Relaxed point defects in Sr2ZnMgSb2F2 (P-4m2)

Each is one defect in a periodic cell, named by the atoms that it adds and removes. Nearby atoms may have rearranged, and its site needn't be the most stable one. Unless it was free, the lattice is the bulk crystal's, which may come from another functional.

One interstitial Sb atom (F12Mg6Sb13Sr12Zn6, charge -3), relaxed in r2SCAN:
49
Lattice="-4.3619 8.7239 0 0 -4.3619 -9.5114 -8.7239 -8.7239 0" pbc="T T T"
F -2.303 -6.521 -9.499
F -0.076 -4.376 -9.506
F -4.401 -4.268 -9.493
F -6.51 -2.152 -9.509
F -4.448 -0.115 -9.493
Sr -8.719 -6.51 -8.617
Sr -8.826 -10.882 -8.397
Sr -4.468 2.099 -8.384
Sr -8.699 -2.089 -8.329
Sr -4.386 -6.397 -8.217
Sr -4.399 -2.17 -8.111
Sb -6.664 -8.064 -6.752
Sb -10.884 -5.314 -6.611
Sb -2.123 -4.399 -6.477
Sb -6.692 -4.185 -6.433
Sb -2.096 -0.148 -6.443
Sb -6.717 0.044 -6.445
Sb -10.963 -2.41 -6.178
Mg -4.402 -4.323 -4.799
Zn -2.167 -2.255 -4.791
Mg -4.398 -0.014 -4.842
Zn -6.608 2.179 -4.797
Mg -4.114 4.461 -4.794
Mg -8.394 -8.882 -4.698
Zn -6.651 -6.325 -4.729
Mg -9.042 -4.246 -4.709
Zn -6.634 -2.082 -4.742
Mg -9.216 -0.149 -4.744
Zn -2.132 1.854 -4.515
Zn -10.956 -2.022 -3.674
Sb -8.76 2.178 -3.072
Sb -4.438 2.187 -3.068
Sb -8.719 -6.552 -2.957
Sb -4.375 -2.155 -3.026
Sb -8.495 -2.197 -2.76
Sb -4.698 6.465 -2.781
Sr -11.011 -4.424 -1.361
Sr -6.514 0.114 -1.357
Sr -6.505 -4.339 -1.261
Sr -10.951 0.026 -1.317
Sr -2.268 0.029 -1.303
Sr -6.616 4.328 -1.282
F -11.019 -2.255 -0.196
F -6.553 -6.51 -0.053
F -8.794 -4.412 -0.103
F -6.411 -2.003 -0.138
F -8.739 0.135 -0.053
F -4.369 -4.297 -0.02
F -2.307 2.179 -0.023

One interstitial Sb atom (F12Mg6Sb13Sr12Zn6, charge +2, atomic moments summing to 0.5 μB), loosely relaxed in r2SCAN:
49
Lattice="-4.3619 8.7239 0 0 -4.3619 -9.5114 -8.7239 -8.7239 0" pbc="T T T"
F -6.514 -6.55 -9.482
F -2.225 -6.545 -9.508
F -8.736 -4.386 -9.457
F -4.374 -4.395 -9.455
F -8.743 -0.01 -9.458
F -4.36 -0.007 -9.496
F -6.555 -2.179 -9.425
Sr -8.747 -10.918 -9.235
Sr -4.366 2.181 -8.301
Sr -8.714 -6.561 -8.247
Sr -4.365 -6.551 -8.218
Sr -8.743 -2.191 -8.199
Sr -4.355 -2.177 -8.225
Sb -6.525 -4.406 -6.492
Sb -2.149 -4.372 -6.475
Sb -6.536 0.029 -6.546
Sb -6.538 -8.643 -6.387
Sb -10.952 -4.467 -6.392
Sb -2.154 0.089 -6.404
Sb -8.577 -10.923 -6.26
Zn -6.516 -2.167 -4.886
Mg -8.689 -4.319 -4.773
Mg -4.42 0.009 -4.774
Mg -4.349 -4.373 -4.744
Mg -8.646 0.023 -4.739
Zn -6.557 2.137 -4.745
Mg -8.731 -8.576 -4.567
Zn -6.493 -6.468 -4.631
Zn -2.303 -2.167 -4.618
Mg -4.438 4.202 -4.561
Zn -2.25 2.168 -4.528
Zn -10.776 -2.138 -4.445
Sb -8.719 -6.427 -2.977
Sb -8.581 -2.157 -3.012
Sb -4.435 -2.176 -3.032
Sb -8.663 2.189 -2.992
Sb -4.459 2.087 -2.914
Sb -4.409 6.537 -2.907
Sr -10.77 -0.064 -1.355
Sr -10.983 -4.279 -1.343
Sr -6.431 -4.292 -1.321
Sr -2.319 -0.094 -1.324
Sr -6.553 0.004 -1.163
Sr -6.573 4.33 -1.178
F -2.35 2.197 -0.175
F -4.364 8.566 -0.203
F -8.723 -4.215 -0.145
F -10.749 2.17 -0.144
F -10.879 -2.165 -0.024

One interstitial Sb atom (F12Mg6Sb13Sr12Zn6, charge -2, atomic moments summing to 0.3 μB), relaxed in r2SCAN:
49
Lattice="-4.3619 8.7239 0 0 -4.3619 -9.5114 -8.7239 -8.7239 0" pbc="T T T"
F -8.769 -4.317 -9.499
Sr -8.751 -10.875 -8.598
Sr -4.475 2.134 -8.465
Sr -8.681 -6.554 -8.387
Sr -4.437 -2.236 -8.337
Sr -8.731 -2.049 -8.289
Sr -4.413 -6.519 -8.133
Sb -2.155 -0.576 -6.739
Sb -2.143 -4.44 -6.543
Sb -6.679 -4.281 -6.493
Sb -11.029 -3.353 -6.527
Sb -6.508 -0.001 -6.532
Sb -6.663 -8.525 -6.393
Sb -10.972 -6.252 -6.264
Mg -4.387 -4.333 -4.855
Mg -4.126 0.17 -4.884
Zn -6.556 2.156 -4.895
Mg -9.04 -8.564 -4.761
Zn -6.611 -6.398 -4.764
Mg -9.015 -4.397 -4.818
Zn -2.175 -2.34 -4.762
Zn -6.584 -2.126 -4.829
Mg -8.727 0.049 -4.804
Mg -4.244 4.315 -4.786
Zn -11.005 -1.812 -4.429
Zn -2.246 2.161 -3.753
Sb -4.411 -2.111 -3.13
Sb -8.716 2.231 -3.055
Sb -8.687 -2.137 -3.017
Sb -4.489 6.584 -2.965
Sb -4.694 2.19 -2.873
Sb -8.553 -6.476 -2.818
Sr -6.485 -4.26 -1.392
Sr -2.295 -0.05 -1.35
Sr -10.965 -4.336 -1.323
Sr -10.874 0.033 -1.319
Sr -6.599 0.002 -1.279
Sr -6.651 4.404 -1.328
F -2.298 2.126 -0.213
F -6.445 -6.418 -0.147
F -8.701 -4.279 -0.125
F -10.917 -2.16 -0.125
F -0.012 -0.043 -0.073
F -4.457 4.313 -0.079
F -4.415 -4.268 -0.013
F -6.482 -2.153 -0.022
F -2.338 -2.171 -0.032
F -4.443 -0.068 -0.01
F -6.619 2.206 -0.01

One interstitial Sr atom (F12Mg6Sb12Sr13Zn6, charge +2), loosely relaxed in r2SCAN:
49
Lattice="-4.3619 8.7239 0 0 -4.3619 -9.5114 -8.7239 -8.7239 0" pbc="T T T"
F -6.475 -6.548 -9.461
F -8.704 -4.39 -9.476
F -4.319 -4.402 -9.485
F -6.51 -2.167 -9.455
F -8.677 -0.008 -9.472
Sr -8.717 -10.923 -9.37
Sr -4.311 -2.169 -8.262
Sr -4.317 2.188 -8.269
Sr -8.69 -6.552 -8.23
Sr -4.308 -6.547 -8.192
Sr -8.689 -2.191 -8.208
Sb -6.478 0.02 -6.565
Sr -8.647 -10.897 -6.456
Sb -6.486 -4.372 -6.533
Sb -2.161 -4.396 -6.483
Sb -6.458 -8.657 -6.41
Sb -10.841 -4.452 -6.372
Sb -2.161 0.075 -6.395
Zn -6.484 -2.165 -4.895
Mg -4.349 -4.377 -4.758
Mg -8.591 -4.322 -4.777
Mg -4.411 0.015 -4.758
Zn -6.524 2.117 -4.759
Zn -6.407 -6.466 -4.709
Mg -8.579 0.02 -4.745
Mg -8.661 -8.488 -4.624
Zn -10.643 -2.167 -4.577
Zn -2.365 -2.184 -4.648
Mg -4.39 4.104 -4.625
Zn -2.191 2.166 -4.549
Sb -4.348 6.541 -3.132
Sb -8.627 -6.425 -2.984
Sb -8.533 -2.163 -3.013
Sb -4.42 -2.185 -3.027
Sb -8.624 2.192 -3.01
Sb -4.411 2.078 -2.904
Sr -10.973 -4.236 -1.404
Sr -10.717 -0.093 -1.398
Sr -2.276 -0.143 -1.374
Sr -6.37 -4.27 -1.3
Sr -6.513 -0.005 -1.154
Sr -6.521 4.35 -1.215
F -13.045 -0.163 -0.229
F -2.299 2.204 -0.219
F -8.71 -4.23 -0.139
F -10.724 2.165 -0.133
F -10.857 -2.166 -0.038
F -4.313 4.394 -0.022
F -6.514 6.54 -0.015

One interstitial Sr atom (F12Mg6Sb12Sr13Zn6, charge +1, atomic moments summing to 0.4 μB), relaxed in r2SCAN:
49
Lattice="-4.3619 8.7239 0 0 -4.3619 -9.5114 -8.7239 -8.7239 0" pbc="T T T"
F -6.473 -6.534 -9.491
F -8.702 -4.383 -9.478
F -4.327 -4.404 -9.493
F -8.683 -0.008 -9.477
F -6.511 -2.174 -9.44
Sr -8.718 -10.906 -9.297
Sr -4.282 -2.177 -8.254
Sr -4.31 2.184 -8.271
Sr -8.69 -6.548 -8.231
Sr -4.314 -6.547 -8.195
Sr -8.712 -2.19 -8.197
Sb -6.483 0.011 -6.557
Sb -6.486 -4.375 -6.517
Sb -2.14 -4.417 -6.544
Sr -8.637 -10.905 -6.393
Sb -6.475 -8.627 -6.45
Sb -10.857 -4.488 -6.398
Sb -2.145 0.088 -6.438
Zn -6.482 -2.168 -4.877
Mg -4.307 -4.387 -4.778
Mg -8.624 -4.337 -4.77
Mg -8.61 0.027 -4.767
Mg -4.377 0.02 -4.767
Zn -6.523 2.139 -4.759
Zn -6.42 -6.486 -4.692
Zn -2.311 -2.179 -4.662
Mg -8.67 -8.493 -4.608
Zn -10.696 -2.167 -4.567
Mg -4.4 4.112 -4.617
Zn -2.185 2.159 -4.529
Sb -4.356 6.54 -3.089
Sb -8.55 -2.156 -3.02
Sb -4.394 -2.193 -3.036
Sb -8.627 2.187 -3.002
Sb -8.623 -6.423 -2.947
Sb -4.414 2.074 -2.895
Sr -10.966 -4.239 -1.404
Sr -10.738 -0.082 -1.387
Sr -2.26 -0.136 -1.363
Sr -6.375 -4.266 -1.319
Sr -6.515 0.004 -1.174
Sr -6.517 4.344 -1.209
F -2.303 2.202 -0.26
F -8.702 -4.218 -0.155
F -13.043 -0.149 -0.213
F -10.716 2.175 -0.164
F -10.853 -2.164 -0.048
F -4.311 4.379 -0.014
F -6.519 6.529 -0.015

One interstitial Mg atom (F12Mg7Sb12Sr12Zn6, charge +2), loosely relaxed in r2SCAN:
49
Lattice="-4.3619 8.7239 0 0 -4.3619 -9.5114 -8.7239 -8.7239 0" pbc="T T T"
F -6.512 -6.569 -9.466
F -8.733 -4.396 -9.491
F -4.351 -4.412 -9.48
F -6.543 -2.187 -9.491
F -8.723 -0.018 -9.493
Sr -8.724 -10.913 -8.937
Sr -4.35 -2.185 -8.277
Sr -4.346 2.172 -8.276
Sr -8.718 -6.556 -8.239
Sr -4.35 -6.565 -8.214
Sr -8.724 -2.202 -8.234
Sb -6.517 0.009 -6.587
Sb -6.534 -4.407 -6.523
Sb -2.076 -4.251 -6.508
Sb -6.631 -8.836 -6.438
Sb -10.973 -4.318 -6.429
Sb -2.074 -0.06 -6.447
Mg -8.689 -10.919 -5.917
Zn -6.52 -2.184 -4.878
Mg -4.336 -4.364 -4.803
Mg -8.688 -4.348 -4.783
Mg -8.673 -0.025 -4.804
Mg -4.384 -0.038 -4.816
Zn -6.522 2.114 -4.796
Zn -6.508 -6.502 -4.698
Mg -8.708 -8.509 -4.564
Zn -2.331 -2.19 -4.578
Zn -2.201 2.169 -4.639
Mg -4.404 4.125 -4.587
Zn -10.72 -2.188 -4.531
Sb -8.656 2.177 -3.088
Sb -8.574 -2.186 -3.018
Sb -4.448 -2.213 -3.024
Sb -4.411 2.048 -2.962
Sb -4.37 6.536 -3.016
Sb -8.701 -6.427 -2.937
Sr -10.794 -0.06 -1.359
Sr -10.949 -4.293 -1.345
Sr -6.444 -4.317 -1.311
Sr -2.259 -0.093 -1.322
Sr -6.542 -0.022 -1.189
Sr -6.557 4.337 -1.221
F -2.276 2.196 -0.164
F -4.346 8.604 -0.159
F -8.726 -4.262 -0.111
F -10.778 2.162 -0.144
F -10.883 -2.171 -0.014
F -2.185 -2.185 -0.002
F -4.346 4.366 -0.023

One interstitial Mg atom (F12Mg7Sb12Sr12Zn6, charge +1, atomic moments summing to 0.3 μB), loosely relaxed in r2SCAN:
49
Lattice="-4.3619 8.7239 0 0 -4.3619 -9.5114 -8.7239 -8.7239 0" pbc="T T T"
F -6.513 -6.557 -9.467
F -8.725 -4.403 -9.476
F -4.353 -4.411 -9.482
F -6.532 -2.186 -9.457
F -8.716 -0.011 -9.476
Sr -8.708 -10.929 -9.003
Sr -4.337 -2.194 -8.252
Sr -4.345 2.172 -8.254
Sr -8.723 -6.563 -8.221
Sr -4.351 -6.56 -8.196
Sr -8.724 -2.202 -8.212
Sb -6.526 -4.404 -6.504
Sb -2.113 -4.333 -6.492
Sb -6.525 0.009 -6.544
Sb -6.595 -8.754 -6.418
Sb -10.97 -4.343 -6.431
Sb -2.117 -0.023 -6.436
Mg -8.698 -10.905 -6.035
Zn -6.521 -2.187 -4.872
Mg -8.705 -4.389 -4.782
Mg -4.336 -4.404 -4.775
Mg -8.681 0.015 -4.775
Mg -4.382 -0.001 -4.792
Zn -6.559 2.136 -4.759
Zn -6.477 -6.518 -4.695
Zn -2.346 -2.194 -4.655
Zn -2.172 2.19 -4.681
Mg -8.719 -8.498 -4.601
Zn -10.726 -2.183 -4.599
Mg -4.399 4.127 -4.624
Sb -4.371 6.532 -3.077
Sb -8.6 -2.177 -3.033
Sb -4.427 -2.189 -3.032
Sb -8.662 2.166 -3
Sb -8.695 -6.456 -2.91
Sb -4.396 2.065 -2.942
Sr -10.956 -4.295 -1.351
Sr -10.79 -0.072 -1.357
Sr -6.44 -4.308 -1.307
Sr -2.258 -0.099 -1.331
Sr -6.541 -0.017 -1.194
Sr -6.547 4.334 -1.22
F -2.294 2.188 -0.159
F -4.346 8.561 -0.174
F -8.727 -4.245 -0.118
F -10.746 2.164 -0.13
F -10.886 -2.18 -0.018
F -4.348 4.367 -0.01
F -6.544 6.53 -0.005

One interstitial Zn atom (F12Mg6Sb12Sr12Zn7, charge +2), relaxed in r2SCAN:
49
Lattice="-4.3619 8.7239 0 0 -4.3619 -9.5114 -8.7239 -8.7239 0" pbc="T T T"
F -6.527 -6.557 -9.479
F -8.737 -4.379 -9.496
F -4.362 -4.389 -9.483
F -6.551 -2.17 -9.502
F -8.736 -0.006 -9.495
Sr -8.724 -10.904 -8.754
Sr -4.37 -2.168 -8.27
Sr -4.362 2.184 -8.269
Sr -8.72 -6.542 -8.249
Sr -4.363 -6.548 -8.239
Sr -8.724 -2.189 -8.236
Sb -6.546 0.033 -6.558
Sb -6.65 -8.845 -6.451
Sb -6.539 -4.4 -6.524
Sb -2.079 -4.218 -6.501
Sb -10.988 -4.29 -6.444
Sb -2.103 -0.046 -6.449
Zn -8.686 -10.914 -5.765
Zn -6.536 -2.18 -4.856
Mg -8.71 -4.343 -4.781
Mg -4.346 -4.349 -4.795
Mg -8.706 -0.014 -4.795
Mg -4.391 -0.02 -4.805
Zn -6.528 2.151 -4.767
Zn -6.552 -6.504 -4.701
Zn -2.198 2.179 -4.665
Mg -8.733 -8.533 -4.585
Zn -2.307 -2.16 -4.592
Mg -4.392 4.163 -4.6
Zn -10.76 -2.186 -4.547
Sb -8.688 2.177 -3.079
Sb -8.604 -2.171 -3.008
Sb -4.441 -2.179 -3.016
Sb -4.399 2.06 -2.956
Sb -4.374 6.54 -2.98
Sb -8.723 -6.444 -2.933
Sr -10.938 -4.303 -1.311
Sr -6.475 -4.325 -1.305
Sr -10.823 -0.03 -1.329
Sr -2.247 -0.046 -1.299
Sr -6.55 -0.005 -1.208
Sr -6.569 4.352 -1.233
F -8.727 -4.278 -0.085
F -10.806 2.18 -0.113
F -2.26 2.209 -0.116
F -4.355 8.635 -0.124
F -10.894 -2.158 -0.001
F -2.189 -2.165 -0.004
F -4.363 4.38 -0.02

One interstitial Zn atom (F12Mg6Sb12Sr12Zn7, charge +1, atomic moments summing to 0.5 μB), loosely relaxed in r2SCAN:
49
Lattice="-4.3619 8.7239 0 0 -4.3619 -9.5114 -8.7239 -8.7239 0" pbc="T T T"
F -6.526 -6.544 -9.48
F -8.738 -4.379 -9.484
F -4.367 -4.39 -9.483
F -6.549 -2.172 -9.471
F -8.733 -0.003 -9.484
Sr -8.732 -10.906 -8.755
Sr -4.36 2.185 -8.252
Sr -8.727 -6.544 -8.235
Sr -4.362 -6.547 -8.216
Sr -8.731 -2.186 -8.215
Sr -4.363 -2.178 -8.25
Sb -6.541 -4.392 -6.503
Sb -2.144 -4.331 -6.495
Sb -6.543 0.017 -6.524
Sb -6.593 -8.737 -6.43
Sb -10.955 -4.344 -6.423
Sb -2.147 0.017 -6.44
Zn -8.667 -10.918 -5.875
Mg -8.705 -4.369 -4.76
Mg -4.351 -4.38 -4.774
Zn -6.533 -2.182 -4.836
Mg -8.695 0.017 -4.768
Mg -4.392 0.005 -4.787
Zn -6.565 2.161 -4.757
Zn -6.504 -6.515 -4.693
Zn -2.314 -2.174 -4.709
Zn -2.196 2.191 -4.658
Mg -8.736 -8.54 -4.641
Zn -10.741 -2.171 -4.624
Mg -4.408 4.174 -4.648
Sb -8.631 -2.157 -3.013
Sb -4.403 -2.175 -3.031
Sb -4.405 2.092 -2.955
Sb -8.686 2.175 -3.011
Sb -4.376 6.548 -3.044
Sb -8.712 -6.477 -2.927
Sr -10.944 -4.307 -1.323
Sr -6.475 -4.317 -1.299
Sr -2.247 -0.054 -1.307
Sr -10.83 -0.031 -1.33
Sr -6.55 -0.003 -1.209
Sr -6.563 4.349 -1.229
F -8.731 -4.27 -0.084
F -10.804 2.183 -0.081
F -2.274 2.202 -0.104
F -4.358 8.623 -0.125
F -10.899 -2.162 -0.015
F -2.188 -2.176 -0.007
F -4.362 4.377 -0.012

F in place of one Sb atom (F13Mg6Sb11Sr12Zn6, charge +2), relaxed in r2SCAN:
48
Lattice="-4.3619 8.7239 0 0 -4.3619 -9.5114 -8.7239 -8.7239 0" pbc="T T T"
F -8.687 -8.761 -9.484
F -4.389 -8.72 -9.47
F -8.697 -4.392 -9.473
F -4.393 -4.348 -9.48
F -10.869 -2.191 -9.462
F -6.548 -2.16 -9.467
F -2.177 -2.168 -9.437
Sr -8.692 -10.945 -8.236
Sr -8.697 -6.56 -8.235
Sr -4.377 -6.53 -8.222
Sr -8.702 -2.189 -8.2
Sr -4.397 -2.136 -8.234
Sr -4.358 2.183 -8.202
Sb -6.549 -4.428 -6.46
Sb -2.164 -4.349 -6.473
Sb -6.54 0.065 -6.475
Sb -2.144 0.06 -6.462
Sb -6.57 -8.734 -6.448
Sb -10.92 -4.416 -6.448
Zn -10.415 -2.218 -5.113
Zn -2.651 -2.141 -5.126
Zn -6.54 -2.183 -4.855
Mg -8.726 -9.106 -4.653
Zn -6.542 -6.63 -4.654
Mg -8.695 -4.547 -4.7
Mg -4.394 -4.413 -4.723
Mg -8.685 0.044 -4.721
Mg -4.384 0.174 -4.717
Zn -6.549 2.258 -4.686
Mg -4.369 4.727 -4.663
Zn -2.178 2.177 -4.647
F -4.373 6.531 -3.893
Sb -8.72 -6.789 -2.982
Sb -8.745 -2.252 -3.033
Sb -4.321 -2.117 -3.046
Sb -8.71 2.176 -2.951
Sb -4.37 2.409 -2.991
Sr -6.527 -4.392 -1.254
Sr -6.537 0.013 -1.251
Sr -10.826 -4.417 -1.18
Sr -10.82 0.02 -1.188
Sr -2.251 0.061 -1.182
Sr -6.616 4.348 -1.183
F -10.926 -2.193 -0.057
F -2.134 -2.146 -0.063
F -4.359 4.448 -0.06
F -4.357 8.639 -0.052
F -6.531 -2.187 -0.02

F in place of one Sb atom (F13Mg6Sb11Sr12Zn6, charge +1, atomic moments summing to 0.3 μB), loosely relaxed in r2SCAN:
48
Lattice="-4.3619 8.7239 0 0 -4.3619 -9.5114 -8.7239 -8.7239 0" pbc="T T T"
F -8.69 -8.768 -9.484
F -4.384 -8.725 -9.478
F -8.699 -4.376 -9.483
F -4.391 -4.344 -9.484
F -10.872 -2.194 -9.459
F -6.551 -2.158 -9.464
F -2.168 -2.171 -9.432
Sr -8.702 -6.553 -8.254
Sr -8.691 -10.949 -8.217
Sr -4.374 -6.533 -8.235
Sr -8.708 -2.19 -8.189
Sr -4.386 -2.137 -8.229
Sr -4.354 2.177 -8.203
Sb -6.553 -4.413 -6.463
Sb -2.143 -4.374 -6.465
Sb -6.526 0.053 -6.471
Sb -6.577 -8.718 -6.445
Sb -10.934 -4.43 -6.436
Sb -2.144 0.072 -6.447
Zn -2.706 -2.155 -5.197
Zn -10.406 -2.21 -5.146
Zn -6.546 -2.188 -4.817
Zn -6.566 -6.609 -4.687
Mg -8.705 -4.511 -4.705
Mg -4.385 -4.394 -4.746
Mg -8.696 0.023 -4.74
Mg -4.372 0.141 -4.719
Zn -6.511 2.247 -4.699
Zn -2.171 2.178 -4.656
Mg -8.727 -9.154 -4.615
Mg -4.369 4.777 -4.617
F -4.389 6.536 -3.738
Sb -8.726 -6.767 -2.981
Sb -8.761 -2.238 -3.008
Sb -4.303 -2.127 -3.029
Sb -8.707 2.183 -2.989
Sb -4.353 2.395 -3.001
Sr -6.531 -4.396 -1.261
Sr -6.533 0.022 -1.263
Sr -10.829 -4.415 -1.198
Sr -10.827 0.021 -1.209
Sr -2.242 0.051 -1.193
Sr -6.608 4.343 -1.204
F -10.939 -2.191 -0.059
F -4.357 4.447 -0.063
F -6.486 6.564 -0.057
F -4.353 8.639 -0.058
F -6.527 -2.18 -0.023

F in place of one Sr atom (F13Mg6Sb12Sr11Zn6, charge -3), loosely relaxed in r2SCAN:
48
Lattice="-4.3619 8.7239 0 0 -4.3619 -9.5114 -8.7239 -8.7239 0" pbc="T T T"
F -6.445 -6.492 -9.486
F -8.609 -4.39 -9.481
F -6.542 -2.166 -9.489
F -8.644 0.018 -9.497
F -10.794 -6.574 -9.374
F -4.454 -4.48 -9.409
F -4.444 0.131 -9.384
F -6.544 2.18 -9.408
Sr -4.337 -6.559 -8.17
Sr -8.693 -2.183 -8.19
Sr -8.639 -6.495 -8.122
Sr -4.313 2.144 -8.066
Sr -4.527 -2.176 -7.999
Sb -2.182 -4.28 -6.593
Sb -6.505 -8.726 -6.536
Sb -10.865 -4.344 -6.518
Sb -6.564 -0.036 -6.46
Sb -2.161 -0.033 -6.521
Sb -6.542 -4.336 -6.403
Zn -6.543 2.253 -4.89
Mg -4.358 4.424 -4.87
Mg -8.69 -8.769 -4.804
Zn -6.487 -6.589 -4.753
Zn -10.885 -6.545 -4.751
Zn -10.902 -2.195 -4.8
Zn -2.122 -2.165 -4.765
Mg -4.332 0.012 -4.754
Mg -8.759 -4.381 -4.698
Mg -4.294 -4.348 -4.75
Mg -8.747 -0.002 -4.731
Zn -6.547 -2.17 -4.615
Sb -4.457 2.243 -3.172
Sb -8.637 -6.589 -3.069
Sb -8.629 2.189 -3.056
Sb -4.321 6.511 -3.051
Sb -8.762 -2.175 -2.997
Sb -4.29 -2.161 -3.008
Sr -6.462 0.008 -1.27
Sr -6.511 -4.41 -1.179
Sr -6.455 4.412 -1.23
Sr -10.889 -0.02 -1.123
Sr -10.696 -4.621 -0.805
Sr -2.006 0.244 -0.832
F -3.318 2.194 -0.389
F -10.52 2.167 -0.173
F -9.567 -6.57 -0.101
F -8.534 -3.97 -0.059
F -4.226 8.249 -0.092

F in place of one Mg atom (F13Mg5Sb12Sr12Zn6, charge +1), relaxed in r2SCAN:
48
Lattice="-4.3619 8.7239 0 0 -4.3619 -9.5114 -8.7239 -8.7239 0" pbc="T T T"
F -10.848 -6.578 -9.494
F -6.565 -6.536 -9.485
F -2.153 -2.202 -9.458
F -6.525 -2.134 -9.465
F -8.755 -0.033 -9.508
F -4.335 0.079 -9.478
F -8.724 -8.806 -9.425
F -8.633 -4.409 -9.435
F -10.877 -2.229 -9.43
F -6.49 2.26 -9.445
Sr -4.392 -6.566 -8.358
Sr -4.359 -2.053 -8.271
Sr -8.689 -6.596 -8.175
Sr -8.695 -2.2 -8.192
Sr -8.666 -11.058 -8.11
Sr -4.278 2.297 -8.117
F -5.143 4.342 -7.21
Sb -6.516 -8.753 -6.457
Sb -10.613 -4.415 -6.496
Sb -2.182 -0.024 -6.456
Sb -6.578 0.067 -6.455
Sb -2.97 -4.37 -6.389
Sb -6.144 -4.357 -6.333
Mg -8.722 -8.9 -4.781
Zn -10.882 -6.452 -4.792
Zn -10.897 -2.374 -4.824
Zn -2.342 -2.227 -4.762
Mg -4.371 0.22 -4.795
Zn -6.487 -6.655 -4.652
Mg -8.551 -4.454 -4.708
Zn -6.512 -2.071 -4.676
Mg -8.74 -0.042 -4.712
Zn -6.714 2.274 -4.714
Mg -4.483 -4.271 -4.101
Sb -4.432 5.901 -3.382
Sb -4.422 2.796 -3.326
Sb -8.714 -6.713 -3.011
Sb -8.711 -2.243 -3.007
Sb -4.366 -1.859 -2.895
Sb -8.746 2.075 -2.846
Sr -10.847 -4.386 -1.183
Sr -10.8 -0.062 -1.193
Sr -6.564 0.036 -1.212
Sr -2.133 0.028 -1.183
Sr -6.615 -4.432 -1.147
Sr -6.527 4.424 -1.117
F -12.994 -0.101 -0.166
F -4.378 0.118 -0.067

F in place of one Mg atom (F13Mg5Sb12Sr12Zn6, charge +3), loosely relaxed in r2SCAN:
48
Lattice="-4.3619 8.7239 0 0 -4.3619 -9.5114 -8.7239 -8.7239 0" pbc="T T T"
F -6.583 -6.57 -9.451
F -10.847 -6.541 -9.469
F -8.76 -0.055 -9.482
F -8.711 -8.781 -9.41
F -10.883 -2.237 -9.373
F -6.568 -2.119 -9.432
F -2.185 -2.13 -9.442
F -8.714 -4.401 -9.245
Sr -4.387 -6.578 -8.398
Sr -4.395 -2.001 -8.286
Sr -8.723 -11.016 -8.172
Sr -4.333 2.267 -8.186
Sr -8.69 -6.636 -8.148
Sr -8.715 -2.156 -8.111
F -5.277 4.338 -7.345
Sb -3.002 -4.406 -6.482
Sb -2.154 0.018 -6.465
Sb -6.557 0.092 -6.484
Sb -6.519 -8.778 -6.35
Sb -6.269 -4.395 -6.334
Sb -10.951 -4.304 -6.206
Zn -2.409 -2.251 -4.979
Mg -4.369 0.227 -4.821
Mg -8.742 -8.872 -4.719
Zn -10.823 -6.564 -4.666
Zn -6.438 -2.058 -4.75
Mg -8.637 0.043 -4.677
Zn -6.729 2.276 -4.715
Zn -6.513 -6.652 -4.576
Mg -8.572 -4.432 -4.587
Zn -10.511 -2.106 -4.632
Mg -4.525 -4.282 -4.153
Sb -4.166 5.403 -4.235
Sb -4.434 2.628 -3.219
Sb -8.721 -6.72 -2.934
Sb -8.53 -2.186 -2.909
Sb -4.231 -1.871 -2.944
Sb -8.735 2.106 -2.815
Sr -10.818 -4.347 -1.2
Sr -10.769 -0.012 -1.164
Sr -6.583 4.379 -1.155
Sr -6.589 -4.46 -1.127
Sr -6.604 0.031 -1.111
Sr -2.184 0.092 -1.113
F -12.986 -0.144 -0.221
F -4.416 0.135 -0.061
F -4.34 4.509 -0.091
F -2.12 -2.125 -0.024

F in place of one Mg atom (F13Mg5Sb12Sr12Zn6, charge -1), relaxed in r2SCAN:
48
Lattice="-4.3619 8.7239 0 0 -4.3619 -9.5114 -8.7239 -8.7239 0" pbc="T T T"
F -4.282 -4.366 -9.468
F -8.658 -0.014 -9.468
F -4.366 0.065 -9.484
F -10.864 -6.54 -9.379
F -6.493 -6.511 -9.418
F -0.023 -4.334 -9.442
Sr -8.614 -10.827 -8.37
Sr -4.38 -2.138 -8.377
Sr -8.686 -6.522 -8.158
Sr -4.214 -6.54 -8.159
Sr -8.683 -2.214 -8.188
Sr -4.452 2.223 -8.114
F -6.535 2.81 -6.847
Sb -6.54 -8.785 -6.507
Sb -10.956 -4.423 -6.479
Sb -6.466 -4.373 -6.484
Sb -2.049 -3.316 -6.403
Sb -6.494 -0.241 -6.437
Sb -2.163 -0.249 -6.401
Zn -6.509 -6.545 -4.815
Mg -8.722 -4.332 -4.817
Mg -4.22 -4.161 -4.826
Zn -11.059 -2.332 -4.793
Mg -8.741 -0.067 -4.773
Zn -6.472 1.919 -4.755
Mg -8.668 -8.749 -4.679
Zn -6.534 -2.267 -4.652
Mg -4.323 -0.042 -4.655
Zn -10.976 -6.269 -4.535
Zn -2.052 -2.132 -4.103
Sb -8.643 2.249 -3.177
Sb -4.439 2.297 -3.098
Sb -8.653 -6.482 -3.026
Sb -8.731 -2.185 -2.991
Sb -4.163 6.586 -2.853
Sb -4.417 -2.172 -2.835
Sr -10.892 -4.279 -1.285
Sr -2.137 0.056 -1.308
Sr -6.5 4.392 -1.31
Sr -6.473 -4.298 -1.23
Sr -10.876 -0.024 -1.191
Sr -6.499 -0.006 -1.247
F -2.156 2.265 -0.151
F -6.571 2.194 -0.054
F -8.697 -4.291 -0.009
F -2.14 -2.146 -0.046
F -8.675 -0.011 0
F -10.774 2.21 -0.048
